Relaxed structures from a DFT study of a Si dangling bond (backed by three Si) near the interface of SiO2 on Si(001) under 1.5% biaxial compression

They can include metastable forms and reference structures, such as a clean host or a free molecule. Learned potentials proposed many of the starting structures, and made any amorphous part.

A periodic cell (H5O69Si133, net moment 1 μB), relaxed in HSE06:
207
Lattice="10.7253 0 0 0 10.7253 0 0.5164 0.1638 30.357" pbc="T T T"
O 2.784 8.055 0.163
O 8.192 2.659 0.258
Si 4.368 4.052 0.626
Si 1.639 6.975 0.628
Si 3.896 9.169 0.636
Si 1.279 1.272 0.724
Si 7.148 1.512 0.801
Si 9.305 3.719 0.838
Si 9.002 8.938 0.769
Si 7.349 7.227 0.867
Si 2.787 5.307 1.87
Si 2.797 0.025 1.989
Si 8.212 5.406 2.036
Si 0.097 8.068 2
Si 5.488 8.064 1.984
Si 5.594 2.718 2.08
Si 8.184 10.658 2.139
Si 0.049 2.567 2.201
Si 4.154 6.638 3.307
Si 4.165 1.357 3.368
Si 1.478 4.012 3.361
Si 9.58 6.682 3.43
Si 1.444 9.416 3.381
Si 6.884 4.075 3.455
Si 6.741 9.399 3.454
Si 9.494 1.233 3.563
Si 2.819 2.686 4.748
Si 2.812 8.018 4.685
Si 8.159 8.03 4.747
Si 5.451 0.033 4.816
Si 8.174 2.676 4.821
Si 0.177 5.339 4.793
Si 5.479 5.375 4.779
Si 0.156 10.67 4.87
Si 4.151 4.022 6.145
Si 1.507 6.705 6.136
Si 4.113 9.361 6.124
Si 1.489 1.346 6.161
Si 6.814 1.357 6.182
Si 9.544 4.003 6.164
Si 6.831 6.709 6.152
Si 9.489 9.34 6.175
Si 0.141 2.665 7.544
Si 5.484 2.697 7.537
Si 8.18 5.347 7.507
Si 2.827 5.368 7.527
Si 0.133 8.012 7.514
Si 5.478 8.054 7.513
Si 2.802 10.707 7.52
Si 8.167 10.723 7.53
Si 4.139 1.342 8.876
Si 9.508 1.331 8.92
Si 1.488 4.013 8.894
Si 6.845 4.023 8.905
Si 4.161 6.709 8.915
Si 9.527 6.672 8.884
Si 1.451 9.371 8.892
Si 6.809 9.398 8.896
Si 8.164 8.021 10.215
Si 2.829 2.68 10.268
Si 8.166 2.679 10.297
Si 10.866 5.334 10.258
Si 5.515 5.365 10.276
Si 2.798 8.051 10.278
Si 10.851 10.706 10.279
Si 5.468 10.76 10.258
Si 1.491 1.33 11.627
Si 4.181 4.018 11.65
Si 1.48 6.66 11.638
Si 6.861 6.706 11.642
Si 9.474 9.346 11.603
Si 4.129 9.436 11.633
Si 6.772 1.369 11.669
Si 9.534 4.019 11.657
Si 5.5 8.093 12.938
Si 8.087 10.665 12.944
Si 10.892 2.663 12.99
Si 2.87 5.361 13.025
Si 8.197 5.364 13.035
Si 10.786 7.96 12.95
Si 5.473 2.726 13.115
Si 2.809 10.757 13.061
Si 9.449 1.288 14.213
Si 4.229 6.783 14.348
Si 1.408 9.294 14.25
Si 1.542 3.983 14.37
Si 6.778 9.369 14.407
Si 4.131 1.374 14.515
Si 6.86 4.101 14.472
Si 9.505 6.688 14.46
Si 10.723 10.583 15.538
Si 8.233 2.634 15.673
Si 10.932 5.319 15.719
Si 2.778 8.062 15.653
Si 5.7 5.679 15.808
Si 8.127 8.051 15.807
Si 5.485 10.727 15.831
Si 2.997 2.907 15.911
O 1.057 0.856 16.287
Si 9.94 3.61 16.919
Si 4.169 4.545 17.017
Si 1.766 6.476 17.026
Si 7.136 1.136 17.089
Si 3.917 9.495 17.069
Si 9.268 9.598 17.066
Si 0.797 1.986 17.416
O 2.314 2.572 17.422
Si 6.805 7.021 17.46
O 2.978 5.528 17.567
O 8.216 10.739 17.595
H 3 10.434 17.763
O 4.942 3.961 18.319
H 9.528 4.007 18.272
O 6.63 1.943 18.41
O 1.093 7.123 18.352
O 9.843 8.863 18.41
Si 5.263 8.411 18.596
O 10.979 1.239 18.741
Si 6.205 3.343 19.089
O 7.464 4.365 19.134
O 9.452 6.317 19.148
Si 10.49 7.564 19.133
Si 7.88 5.927 19.344
O 5.865 9.685 19.46
O 4.653 7.394 19.741
Si 10.705 1.25 20.327
O 5.726 3.086 20.591
O 10.927 7.997 20.624
O 9.129 1.184 20.732
O 0.594 2.615 20.886
O 7.623 6.243 20.93
Si 5.509 10.262 20.936
O 0.678 10.637 20.921
O 4.503 0.795 20.958
O 3.159 2.994 21.273
Si 4.457 7.539 21.348
Si 4.602 2.33 21.457
Si 10.767 9.296 21.565
O 6.87 10.761 21.621
O 2.945 7.14 21.724
Si 1.678 3.308 21.843
O 1.44 4.919 21.763
O 4.79 9.069 21.759
O 9.175 9.521 21.78
Si 8.435 0.23 21.852
O 5.431 6.575 22.19
Si 6.929 6.022 22.382
Si 2.251 6.006 22.633
O 6.899 4.47 22.848
O 5.118 2.47 22.986
O 0.761 9.074 22.978
O 8.647 0.849 23.322
O 1.429 2.699 23.314
O 3.396 5.171 23.408
O 7.636 6.856 23.578
Si 6.117 3.434 23.821
O 1.335 6.668 23.776
H 1.864 3.084 24.078
Si 0.655 8.058 24.219
O 9.86 7.74 24.569
O 7.133 2.511 24.657
Si 7.988 1.151 24.757
O 5.273 4.276 24.915
Si 3.852 5.023 24.938
Si 8.448 7.113 24.952
O 7.044 10.634 25.218
O 1.364 8.717 25.485
O 2.695 4.104 25.61
O 3.98 6.457 25.647
O 9.194 1.381 25.802
O 8.62 5.716 25.767
O 7.753 8.187 25.942
O 5.266 8.748 26.062
Si 6.74 9.408 26.231
H 2.846 10.566 26.339
O 0.734 2.625 26.51
Si 4.407 7.554 26.752
Si 2.087 9.385 26.759
Si 2.021 3.49 26.94
Si 9.958 2.19 26.96
O 9.149 3.558 27.281
Si 8.84 5.15 27.267
O 3.089 8.251 27.368
O 3.106 2.541 27.655
O 5.26 4.104 27.743
O 6.862 9.991 27.743
O 1.658 4.697 27.939
O 10.081 5.956 27.949
O 5.257 6.773 27.892
O 0.985 9.823 27.854
O 5.361 1.411 28.062
O 7.515 5.425 28.142
O 10.091 1.18 28.221
Si 4.546 2.77 28.338
Si 5.938 5.413 28.438
Si 6.098 0.187 28.828
Si 0.583 5.447 28.876
Si 10.797 10.617 28.914
O 1.355 6.632 29.644
O 9.727 9.583 29.556
O 5.027 10.007 29.635
O 7.133 0.855 29.857
O 4.388 3.059 29.922
O 10.71 4.394 29.933
O 5.705 5.301 30.045
H 2.345 2.407 30.136
O 0.938 0.366 30.186

A periodic cell (H5O69Si133, charge -1), relaxed in HSE06:
207
Lattice="10.7253 0 0 0 10.7253 0 0.5164 0.1638 30.357" pbc="T T T"
O 2.792 8.048 0.183
O 8.192 2.659 0.282
Si 7.291 7.165 0.542
Si 4.365 4.015 0.648
Si 1.641 6.973 0.647
Si 3.93 9.14 0.668
Si 1.292 1.291 0.76
Si 7.159 1.505 0.828
Si 8.937 8.869 0.787
Si 9.278 3.75 0.875
Si 2.795 5.3 1.884
Si 5.585 8.02 1.934
Si 2.814 0.018 2.003
Si 8.17 5.498 1.977
Si 0.085 8.068 2.004
Si 5.611 2.714 2.112
Si 8.194 10.638 2.15
Si 10.754 2.571 2.223
Si 4.191 6.657 3.283
Si 4.176 1.351 3.388
Si 1.48 4.007 3.373
Si 6.918 4.111 3.436
Si 9.576 6.663 3.416
Si 1.448 9.406 3.381
Si 6.73 9.387 3.445
Si 9.481 1.228 3.577
Si 2.832 8.015 4.674
Si 8.166 8.027 4.729
Si 5.469 0.029 4.826
Si 2.826 2.684 4.757
Si 8.176 2.692 4.821
Si 0.183 5.346 4.795
Si 5.489 5.377 4.768
Si 0.161 10.667 4.87
Si 4.163 4.026 6.142
Si 1.523 6.707 6.131
Si 6.841 6.71 6.145
Si 4.123 9.36 6.126
Si 1.493 1.341 6.164
Si 6.822 1.366 6.185
Si 9.555 4.006 6.167
Si 9.491 9.333 6.168
Si 0.147 2.663 7.547
Si 5.49 2.701 7.539
Si 8.186 5.35 7.505
Si 2.838 5.37 7.525
Si 0.142 8.011 7.508
Si 5.489 8.051 7.512
Si 2.809 10.703 7.521
Si 8.176 10.724 7.525
Si 4.146 1.341 8.876
Si 9.515 1.328 8.921
Si 1.497 4.013 8.892
Si 6.853 4.025 8.906
Si 4.172 6.708 8.915
Si 9.536 6.673 8.882
Si 1.456 9.368 8.892
Si 6.818 9.398 8.894
Si 8.173 8.021 10.215
Si 2.837 2.679 10.269
Si 8.172 2.676 10.297
Si 10.873 5.333 10.257
Si 5.524 5.365 10.28
Si 2.805 8.048 10.277
Si 10.858 10.703 10.281
Si 5.476 10.758 10.257
Si 1.499 1.328 11.628
Si 1.487 6.657 11.638
Si 6.87 6.706 11.645
Si 9.481 9.344 11.606
Si 4.136 9.434 11.632
Si 6.779 1.366 11.67
Si 4.189 4.016 11.651
Si 9.542 4.016 11.656
Si 5.507 8.091 12.94
Si 8.095 10.662 12.948
Si 10.899 2.66 12.991
Si 2.877 5.357 13.026
Si 8.205 5.361 13.036
Si 10.793 7.956 12.953
Si 5.479 2.722 13.117
Si 2.816 10.754 13.062
Si 9.458 1.286 14.217
Si 4.235 6.779 14.349
Si 1.414 9.291 14.253
Si 1.549 3.979 14.371
Si 6.784 9.366 14.41
Si 4.137 1.37 14.518
Si 6.867 4.096 14.472
Si 9.511 6.684 14.463
Si 10.728 10.577 15.543
Si 8.239 2.629 15.676
Si 10.938 5.314 15.721
Si 2.784 8.058 15.655
Si 5.706 5.673 15.81
Si 8.129 8.044 15.811
Si 5.49 10.722 15.836
Si 3.002 2.903 15.913
O 1.061 0.841 16.307
Si 9.945 3.605 16.921
Si 4.175 4.539 17.017
Si 1.773 6.469 17.026
Si 7.142 1.13 17.092
Si 3.924 9.486 17.075
Si 9.271 9.59 17.066
Si 0.802 1.983 17.424
O 2.318 2.568 17.426
Si 6.808 7.013 17.466
O 2.985 5.523 17.572
O 8.223 10.734 17.601
H 3.008 10.424 17.775
O 4.947 3.954 18.322
H 9.536 4.002 18.276
O 6.636 1.937 18.415
O 1.098 7.115 18.353
O 9.849 8.857 18.412
Si 5.264 8.398 18.603
O 10.986 1.248 18.758
Si 6.209 3.335 19.093
O 7.468 4.358 19.141
Si 10.496 7.556 19.133
O 9.456 6.31 19.153
Si 7.883 5.921 19.351
O 5.867 9.672 19.469
O 4.654 7.383 19.752
Si 10.713 1.243 20.343
O 5.728 3.076 20.594
O 10.937 7.987 20.623
O 9.137 1.173 20.746
O 0.601 2.602 20.917
O 7.632 6.234 20.938
Si 5.516 10.248 20.946
O 0.686 10.625 20.923
O 4.513 0.783 20.971
O 3.166 2.98 21.288
Si 4.464 7.523 21.36
Si 4.612 2.32 21.47
Si 10.777 9.283 21.57
O 6.879 10.743 21.625
O 2.954 7.119 21.741
O 1.448 4.904 21.789
O 4.794 9.055 21.768
O 9.185 9.507 21.782
Si 8.444 0.214 21.865
Si 1.69 3.294 21.871
O 5.441 6.56 22.196
Si 6.942 6.011 22.395
Si 2.26 5.992 22.661
O 6.913 4.457 22.853
O 5.134 2.46 22.994
O 0.777 9.062 22.978
O 8.652 0.827 23.334
O 1.45 2.68 23.34
O 3.401 5.153 23.433
O 7.648 6.847 23.585
Si 6.134 3.422 23.834
O 1.34 6.662 23.791
H 1.87 3.066 24.113
Si 0.664 8.058 24.232
O 9.863 7.75 24.564
O 7.15 2.495 24.661
Si 7.998 1.129 24.775
O 5.291 4.268 24.922
Si 3.864 5.008 24.966
Si 8.46 7.108 24.965
O 7.047 10.618 25.228
O 1.376 8.723 25.488
O 2.717 4.082 25.638
O 3.99 6.451 25.65
O 9.212 1.355 25.805
O 8.651 5.709 25.763
O 7.759 8.179 25.948
O 5.273 8.736 26.083
Si 6.746 9.398 26.258
H 2.856 10.552 26.367
O 0.75 2.601 26.499
Si 4.412 7.539 26.773
Si 2.088 9.376 26.782
Si 9.977 2.168 26.966
Si 2.024 3.469 26.966
O 9.17 3.539 27.259
Si 8.848 5.128 27.268
O 3.086 8.23 27.375
O 3.094 2.51 27.688
O 5.218 4.088 27.75
O 6.874 9.99 27.758
O 5.253 6.749 27.901
O 0.974 9.804 27.859
O 1.643 4.677 27.95
O 10.078 5.935 27.96
O 5.364 1.39 28.058
O 7.49 5.351 28.09
O 10.106 1.171 28.227
Si 4.543 2.741 28.359
Si 5.93 5.385 28.45
Si 6.101 0.178 28.854
Si 0.576 5.434 28.903
Si 10.817 10.616 28.943
O 9.752 9.61 29.604
O 5.027 10 29.649
O 1.366 6.617 29.653
O 7.128 0.867 29.873
O 4.41 3.003 29.947
O 10.706 4.382 29.956
O 5.685 5.252 30.045
O 1.017 0.399 30.152
H 2.355 2.477 30.225

A periodic cell (H5O69Si133, charge +1), relaxed in HSE06:
207
Lattice="10.7253 0 0 0 10.7253 0 0.5164 0.1638 30.357" pbc="T T T"
O 2.799 8.055 0.157
O 8.191 2.677 0.253
Si 4.372 4.071 0.615
Si 1.65 6.973 0.612
Si 3.879 9.199 0.609
Si 1.259 1.248 0.695
Si 7.148 1.521 0.784
Si 9.332 3.706 0.815
Si 9.072 9.001 0.77
Si 7.409 7.298 1.19
Si 2.788 5.309 1.863
Si 2.786 0.029 1.98
Si 0.125 8.071 1.999
Si 5.416 8.075 2.018
Si 5.588 2.715 2.062
Si 8.224 5.345 2.087
Si 8.197 10.684 2.137
Si 0.066 2.566 2.187
Si 4.129 6.616 3.335
Si 4.163 1.355 3.353
Si 1.484 4.012 3.354
Si 9.588 6.711 3.442
Si 1.455 9.419 3.389
Si 6.86 4.04 3.481
Si 6.778 9.395 3.459
Si 9.513 1.242 3.564
Si 2.821 2.682 4.745
Si 2.802 8.013 4.702
Si 8.176 2.66 4.833
Si 0.171 5.322 4.793
Si 5.476 5.367 4.795
Si 8.169 8.032 4.78
Si 5.437 10.744 4.808
Si 0.164 10.671 4.875
Si 1.492 6.699 6.142
Si 4.113 9.351 6.132
Si 1.494 1.346 6.165
Si 6.813 1.335 6.181
Si 4.145 4.012 6.153
Si 9.537 3.997 6.171
Si 6.829 6.701 6.165
Si 9.501 9.349 6.193
Si 0.143 2.662 7.548
Si 5.482 2.683 7.536
Si 8.18 5.342 7.517
Si 2.818 5.36 7.531
Si 0.132 8.008 7.528
Si 5.478 8.049 7.523
Si 2.804 10.707 7.525
Si 8.165 10.718 7.543
Si 4.141 1.336 8.884
Si 9.508 1.33 8.925
Si 1.485 4.008 8.903
Si 6.843 4.012 8.907
Si 4.155 6.704 8.918
Si 9.526 6.667 8.894
Si 1.456 9.367 8.898
Si 6.808 9.391 8.907
Si 8.163 8.015 10.223
Si 2.829 2.675 10.274
Si 8.167 2.675 10.304
Si 10.865 5.33 10.267
Si 5.511 5.356 10.276
Si 2.799 8.047 10.286
Si 10.852 10.702 10.281
Si 5.468 10.755 10.266
Si 1.491 1.325 11.632
Si 1.481 6.656 11.644
Si 6.858 6.699 11.646
Si 9.474 9.343 11.607
Si 4.129 9.432 11.64
Si 6.772 1.366 11.674
Si 4.18 4.014 11.656
Si 9.533 4.015 11.665
Si 5.5 8.087 12.944
Si 8.086 10.661 12.947
Si 10.892 2.659 12.996
Si 2.87 5.358 13.03
Si 8.195 5.36 13.041
Si 10.786 7.956 12.954
Si 5.474 2.723 13.12
Si 2.809 10.754 13.066
Si 9.447 1.284 14.216
Si 1.408 9.289 14.255
Si 1.542 3.98 14.375
Si 4.228 6.779 14.353
Si 6.78 9.365 14.411
Si 4.132 1.372 14.517
Si 6.859 4.098 14.479
Si 9.505 6.686 14.465
Si 10.724 10.581 15.542
Si 8.235 2.632 15.677
Si 10.932 5.317 15.723
Si 2.779 8.06 15.657
Si 5.701 5.678 15.813
Si 8.13 8.051 15.811
Si 5.486 10.725 15.832
Si 2.999 2.904 15.915
O 1.06 0.863 16.274
Si 9.942 3.607 16.924
Si 4.169 4.543 17.022
Si 1.766 6.475 17.032
Si 7.136 1.134 17.094
Si 3.918 9.496 17.07
Si 9.272 9.598 17.072
Si 0.801 1.982 17.416
O 2.317 2.568 17.422
Si 6.807 7.022 17.461
O 2.977 5.525 17.567
O 8.216 10.737 17.595
H 2.998 10.438 17.757
O 4.942 3.959 18.321
H 9.528 4.004 18.276
O 6.629 1.943 18.411
O 1.094 7.124 18.355
O 9.844 8.862 18.414
Si 5.265 8.415 18.597
O 10.98 1.224 18.732
Si 6.207 3.342 19.092
O 7.465 4.365 19.129
O 9.453 6.315 19.148
Si 10.491 7.563 19.138
Si 7.882 5.925 19.344
O 5.868 9.691 19.457
O 4.656 7.397 19.739
Si 10.707 1.248 20.32
O 5.73 3.089 20.595
O 10.925 7.997 20.63
O 9.13 1.186 20.724
O 0.597 2.619 20.865
O 7.622 6.244 20.928
Si 5.51 10.268 20.934
O 0.678 10.639 20.924
O 4.502 0.799 20.954
O 3.16 3.002 21.271
Si 4.457 7.546 21.345
Si 4.6 2.334 21.456
Si 10.765 9.299 21.567
O 6.869 10.768 21.621
O 2.943 7.148 21.718
Si 8.435 0.236 21.846
Si 1.675 3.311 21.829
O 1.439 4.923 21.757
O 4.79 9.075 21.756
O 9.174 9.526 21.784
O 5.429 6.584 22.191
Si 6.925 6.026 22.377
Si 2.251 6.011 22.623
O 6.894 4.476 22.851
O 5.113 2.473 22.988
O 0.754 9.077 22.984
O 8.65 0.861 23.317
O 1.416 2.701 23.3
O 3.401 5.181 23.4
O 7.636 6.859 23.576
Si 6.112 3.438 23.819
O 1.343 6.669 23.776
H 1.864 3.082 24.057
Si 0.656 8.055 24.217
O 9.866 7.726 24.582
Si 7.987 1.162 24.746
O 7.13 2.52 24.66
O 5.268 4.276 24.92
Si 3.851 5.03 24.927
Si 8.445 7.112 24.947
O 7.046 10.642 25.211
O 1.359 8.713 25.492
O 2.687 4.115 25.598
O 3.981 6.455 25.658
O 9.186 1.393 25.804
O 8.601 5.715 25.774
O 7.754 8.189 25.94
O 5.266 8.756 26.057
Si 6.743 9.412 26.213
H 2.84 10.574 26.336
O 0.731 2.63 26.527
Si 4.41 7.561 26.748
Si 2.09 9.387 26.751
Si 2.024 3.499 26.925
Si 9.95 2.198 26.959
O 9.147 3.567 27.304
Si 8.84 5.16 27.269
O 3.096 8.262 27.374
O 3.119 2.557 27.64
O 6.867 9.995 27.733
O 5.286 4.119 27.753
O 1.673 4.703 27.937
O 10.087 5.97 27.943
O 5.266 6.792 27.9
O 0.995 9.825 27.864
O 5.371 1.432 28.074
O 10.08 1.178 28.223
O 7.536 5.46 28.179
Si 4.551 2.792 28.329
Si 5.951 5.434 28.439
Si 6.112 0.199 28.809
Si 0.595 5.462 28.854
Si 10.777 10.606 28.896
O 9.702 9.55 29.532
O 1.358 6.647 29.634
O 5.043 10.019 29.629
O 7.154 0.847 29.849
O 4.368 3.091 29.915
O 10.721 4.419 29.93
H 2.33 2.331 30.058
O 5.724 5.33 30.056
O 0.863 0.329 30.225
